Relaxed structures from a DFT study of these cases:
- Cu in place of one Si atom in the top plane of the Si-terminated hexagonal MoSi2(10-11) surface
- Cu in place of one Si atom 0.6 Å below the Si-terminated hexagonal MoSi2(10-11) surface
- Cu in place of one Si atom 2.7 Å below the Si-terminated hexagonal MoSi2(10-11) surface
- Cu in place of one Si atom 4.5 Å below the Si-terminated hexagonal MoSi2(10-11) surface

They can include metastable forms, forms that only their symmetry keeps from distorting, and reference structures, such as a clean host or a free molecule. Many lattices were held, and may come from another functional. Learned potentials proposed many of the starting structures, and made any amorphous part.

A slab (1 Cu, 18 Mo and 39 Si atoms), relaxed in rev-vdW-DF2 with the first 18 atoms held:
58
Lattice="8.0505 0 0 -2.6412 8.8361 0 0 0 23.8" pbc="T T F"
Si 4.406 2.539 5.5
Si 6.859 3.272 5.518
Si 3.085 6.957 5.5
Si 5.538 7.69 5.518
Si 1.932 0.578 6.096
Si 0.611 4.996 6.096
Mo 4.406 0.114 6.648
Si 6.879 0.835 6.639
Mo 3.085 4.532 6.648
Si 5.559 5.253 6.639
Mo 0.622 2.592 7.217
Mo -0.699 7.01 7.217
Si 3.085 2.107 7.795
Mo 5.548 2.862 7.786
Si 1.764 6.525 7.795
Mo 4.228 7.28 7.786
Si 0.632 0.189 8.338
Si -0.689 4.607 8.338
Si 5.5 0.482 8.893
Si 1.746 4.175 8.875
Si 4.176 4.892 8.9
Si 0.429 8.593 8.87
Si 7.313 2.188 9.508
Si 5.986 6.601 9.497
Si 2.882 6.861 10.047
Mo 1.732 1.717 10.067
Si 4.207 2.441 10.05
Mo 0.408 6.139 10.066
Mo 5.99 4.204 10.607
Mo 4.654 8.629 10.611
Mo 4.185 0.039 11.185
Si 0.409 3.704 11.25
Mo 2.86 4.464 11.189
Si -0.922 8.131 11.201
Si 4.638 6.182 11.735
Si 5.957 1.783 11.761
Si 0.333 1.345 12.334
Si -0.978 5.779 12.296
Si 2.794 2.102 12.378
Si 1.508 6.485 12.381
Si 4.58 3.804 13.046
Si 3.275 8.238 13.03
Mo 7.037 3.341 13.396
Mo 5.723 7.723 13.356
Si 0.148 8.454 13.505
Si 1.442 4.029 13.655
Mo 4.591 1.355 14.053
Mo 3.315 5.777 14.102
Mo 1.469 1.576 14.505
Mo 0.108 6.089 14.497
Si 5.787 5.352 14.683
Si 7.088 0.945 14.848
Si 3.197 3.302 15.228
Si 1.898 7.783 15.162
Si 4.525 7.489 15.737
Si -1.167 8.009 15.727
Si 5.723 2.891 15.816
Cu 0.004 3.265 15.871

A slab (1 Cu, 18 Mo and 39 Si atoms), relaxed in rev-vdW-DF2 with the first 18 atoms held:
58
Lattice="8.0505 0 0 -2.6412 8.8361 0 0 0 23.8" pbc="T T F"
Si 4.406 2.539 5.5
Si 6.859 3.272 5.518
Si 3.085 6.957 5.5
Si 5.538 7.69 5.518
Si 1.932 0.578 6.096
Si 0.611 4.996 6.096
Mo 4.406 0.114 6.648
Si 6.879 0.835 6.639
Mo 3.085 4.532 6.648
Si 5.559 5.253 6.639
Mo 0.622 2.592 7.217
Mo -0.699 7.01 7.217
Si 3.085 2.107 7.795
Mo 5.548 2.862 7.786
Si 1.764 6.525 7.795
Mo 4.228 7.28 7.786
Si 0.632 0.189 8.338
Si -0.689 4.607 8.338
Si 5.499 0.484 8.896
Si 1.745 4.171 8.878
Si 4.173 4.891 8.899
Si 0.427 8.596 8.867
Si 7.312 2.193 9.512
Si 5.985 6.597 9.496
Si 2.876 6.858 10.047
Mo 1.728 1.718 10.072
Si 4.198 2.44 10.058
Mo 0.406 6.134 10.071
Mo 5.982 4.207 10.608
Mo 4.654 8.621 10.611
Mo 4.177 0.041 11.178
Mo 2.862 4.456 11.191
Si -0.922 8.122 11.204
Si 0.413 3.718 11.258
Si 5.946 1.776 11.745
Si 4.634 6.185 11.737
Si 0.332 1.353 12.309
Si -0.983 5.757 12.322
Si 2.784 2.107 12.424
Si 1.463 6.49 12.387
Si 3.266 8.222 12.999
Si 4.557 3.805 13.071
Mo 7.043 3.31 13.374
Mo 5.731 7.735 13.359
Si 0.125 8.461 13.51
Si 1.551 4.027 13.732
Mo 3.285 5.871 14.022
Mo 4.609 1.311 14.054
Mo 1.353 1.601 14.529
Mo 0.065 6.049 14.546
Si 7.051 0.919 14.742
Si 5.71 5.32 14.757
Si 1.859 7.782 15.147
Cu 3.345 3.315 15.302
Si 5.716 3.008 15.712
Si 4.523 7.467 15.707
Si -1.173 8.039 15.744
Si 0.064 3.553 15.774

A slab (1 Cu, 18 Mo and 39 Si atoms), relaxed in rev-vdW-DF2 with the first 18 atoms held:
58
Lattice="8.0505 0 0 -2.6412 8.8361 0 0 0 23.8" pbc="T T F"
Si 4.406 2.539 5.5
Si 6.859 3.272 5.518
Si 3.085 6.957 5.5
Si 5.538 7.69 5.518
Si 1.932 0.578 6.096
Si 0.611 4.996 6.096
Mo 4.406 0.114 6.648
Si 6.879 0.835 6.639
Mo 3.085 4.532 6.648
Si 5.559 5.253 6.639
Mo 0.622 2.592 7.217
Mo -0.699 7.01 7.217
Si 3.085 2.107 7.795
Mo 5.548 2.862 7.786
Si 1.764 6.525 7.795
Mo 4.228 7.28 7.786
Si 0.632 0.189 8.338
Si -0.689 4.607 8.338
Si 5.491 0.478 8.891
Si 1.745 4.174 8.872
Si 4.172 4.897 8.902
Si 0.419 8.594 8.857
Si 7.288 2.183 9.522
Si 5.975 6.585 9.518
Mo 1.725 1.728 10.06
Si 4.216 2.428 10.065
Mo 0.408 6.126 10.073
Si 2.875 6.864 10.064
Mo 5.958 4.201 10.626
Mo 4.67 8.623 10.583
Mo 4.108 0.047 11.146
Si 0.385 3.702 11.212
Mo 2.856 4.458 11.194
Si -0.93 8.101 11.218
Si 5.941 1.649 11.818
Si 4.574 6.258 11.807
Si 0.331 1.327 12.312
Si -0.965 5.769 12.313
Si 2.778 2.093 12.387
Si 1.529 6.556 12.418
Cu 3.286 8.201 12.945
Si 4.596 3.807 12.996
Mo 7.044 3.298 13.366
Mo -2.246 7.701 13.405
Si 1.458 4.062 13.512
Si 0.154 8.497 13.526
Mo 4.577 1.418 14.111
Mo 3.316 5.711 14.125
Mo 1.381 1.641 14.542
Mo 0.095 6.054 14.548
Si 7.025 0.851 14.634
Si 5.779 5.324 14.746
Si 1.981 7.769 15.022
Si 3.198 3.338 15.152
Si 5.889 2.964 15.725
Si 0.156 3.646 15.741
Si 4.539 7.431 15.716
Si -1.152 8.038 15.774

A slab (1 Cu, 18 Mo and 39 Si atoms), relaxed in rev-vdW-DF2 with the first 18 atoms held:
58
Lattice="8.0505 0 0 -2.6412 8.8361 0 0 0 23.8" pbc="T T F"
Si 4.406 2.539 5.5
Si 6.859 3.272 5.518
Si 3.085 6.957 5.5
Si 5.538 7.69 5.518
Si 1.932 0.578 6.096
Si 0.611 4.996 6.096
Mo 4.406 0.114 6.648
Si 6.879 0.835 6.639
Mo 3.085 4.532 6.648
Si 5.559 5.253 6.639
Mo 0.622 2.592 7.217
Mo -0.699 7.01 7.217
Si 3.085 2.107 7.795
Mo 5.548 2.862 7.786
Si 1.764 6.525 7.795
Mo 4.228 7.28 7.786
Si 0.632 0.189 8.338
Si -0.689 4.607 8.338
Si 5.511 0.491 8.898
Si 4.136 4.9 8.891
Si 0.428 8.589 8.871
Si 1.684 4.148 8.966
Si 5.967 6.594 9.5
Si 7.333 2.224 9.558
Mo 1.756 1.672 10.045
Si 4.201 2.421 10.046
Mo 0.398 6.187 10.04
Si 2.88 6.861 10.047
Mo 5.892 4.202 10.588
Mo 4.643 8.621 10.618
Mo 4.17 0.038 11.195
Cu 0.372 3.722 11.18
Mo 2.894 4.471 11.202
Si -0.94 8.11 11.218
Si 5.955 1.78 11.74
Si 4.648 6.189 11.732
Si 0.322 1.428 12.28
Si -0.939 5.678 12.275
Si 2.761 2.086 12.373
Si 1.464 6.485 12.371
Si 4.548 3.798 13.028
Si 3.247 8.223 13.014
Mo 6.97 3.297 13.427
Si 1.398 4.034 13.43
Mo 5.703 7.718 13.369
Si 0.118 8.459 13.52
Mo 4.573 1.353 14.088
Mo 3.256 5.767 14.077
Mo 1.38 1.614 14.535
Mo 0.068 6.046 14.535
Si 7.041 0.908 14.748
Si 5.728 5.332 14.741
Si 3.149 3.348 15.135
Si 1.872 7.757 15.165
Si 0.125 3.614 15.732
Si 4.484 7.455 15.725
Si -1.209 8.019 15.743
Si 5.794 3.027 15.766
